Relaxed crystal structures

Rb2MnPdF6 (Fm-3m), relaxed in r2SCAN+U:
{"group": "Fm-3m", "cell": {"a": 8.525}, "sites": [["Rb", "8c", 0.25, 0.25, 0.25], ["Mn", "4a", 0, 0, 0], ["Pd", "4b", 0.5, 0.5, 0.5], ["F", "24e", 0.2424, 0, 0]]}

Na2MnPdF6 (P21/c), relaxed in r2SCAN+U:
{"group": "P2_1/n", "cell": {"a": 5.53, "b": 5.808, "c": 7.988, "beta": 90.38}, "sites": [["Na", "4e", 0.9806, 0.0641, 0.2516], ["Mn", "2c", 0, 0.5, 0], ["Pd", "2b", 0.5, 0, 0], ["F", "4e", 0.1278, 0.4401, 0.2437], ["F", "4e", 0.6961, 0.3134, 0.0637], ["F", "4e", 0.6814, 0.2983, 0.4299]]}

MnRuF6 (R-3), relaxed in r2SCAN+U:
{"group": "R-3", "cell": {"a": 5.09, "c": 14.174}, "sites": [["Ru", "3a", 0, 0, 0], ["Mn", "3b", 0, 0, 0.5], ["F", "18f", 0.2954, 0.316, 0.0803]]}

Rb2CuMnF6 (I4/mmm), relaxed in r2SCAN+U:
{"group": "I4/mmm", "cell": {"a": 5.752, "c": 8.826}, "sites": [["Rb", "4d", 0, 0.5, 0.25], ["Cu", "2a", 0, 0, 0], ["Mn", "2b", 0, 0, 0.5], ["F", "4e", 0, 0, 0.27], ["F", "8h", 0.2386, 0.2386, 0]]}

K2CuMnF6 (I4/mmm), relaxed in r2SCAN+U:
{"group": "I4/mmm", "cell": {"a": 5.684, "c": 8.598}, "sites": [["K", "4d", 0, 0.5, 0.25], ["Cu", "2a", 0, 0, 0], ["Mn", "2b", 0, 0, 0.5], ["F", "4e", 0, 0, 0.2637], ["F", "8h", 0.2408, 0.2408, 0]]}

MnPd2F6 (Cmmm), relaxed in r2SCAN+U:
{"group": "Cmmm", "cell": {"a": 21.052, "b": 7.02, "c": 3.352}, "sites": [["Pd", "2a", 0, 0, 0], ["Mn", "4g", 0.334, 0, 0], ["Pd", "2c", 0.5, 0, 0.5], ["Pd", "4h", 0.1684, 0, 0.5], ["F", "4g", 0.1024, 0, 0], ["F", "4g", 0.2357, 0, 0], ["F", "4g", 0.4323, 0, 0], ["F", "4j", 0, 0.1957, 0.5], ["F", "8q", 0.3329, 0.1887, 0.5]]}

MnPd2F6 (P312), relaxed in r2SCAN+U:
{"group": "P312", "cell": {"a": 5.515, "c": 4.572}, "sites": [["Pd", "1a", 0, 0, 0], ["Mn", "1d", "1/3", "2/3", 0.5], ["Pd", "1f", "2/3", "1/3", 0.5], ["F", "6l", 0.3303, 0.9909, 0.2582]]}

MnPd2F6 (P-31m), relaxed in r2SCAN+U:
{"group": "P-31m", "cell": {"a": 5.466, "c": 4.611}, "sites": [["Mn", "1a", 0, 0, 0], ["Pd", "2d", "1/3", "2/3", 0.5], ["F", "6k", 0.3207, 0, 0.248]]}

MnPd2F6 (P-31m), relaxed in HSE06:
{"group": "P-31m", "cell": {"a": 5.488, "c": 4.653}, "sites": [["Mn", "1a", 0, 0, 0], ["Pd", "2d", "1/3", "2/3", 0.5], ["F", "6k", 0.323, 0, 0.2523]]}

MnPdF4 (Cmmm), relaxed in r2SCAN+U:
{"group": "Cmmm", "cell": {"a": 7.004, "b": 7.005, "c": 3.319}, "sites": [["Mn", "2a", 0, 0, 0], ["Pd", "2c", 0.5, 0, 0.5], ["F", "4g", 0.2952, 0, 0], ["F", "4j", 0, 0.1892, 0.5]]}
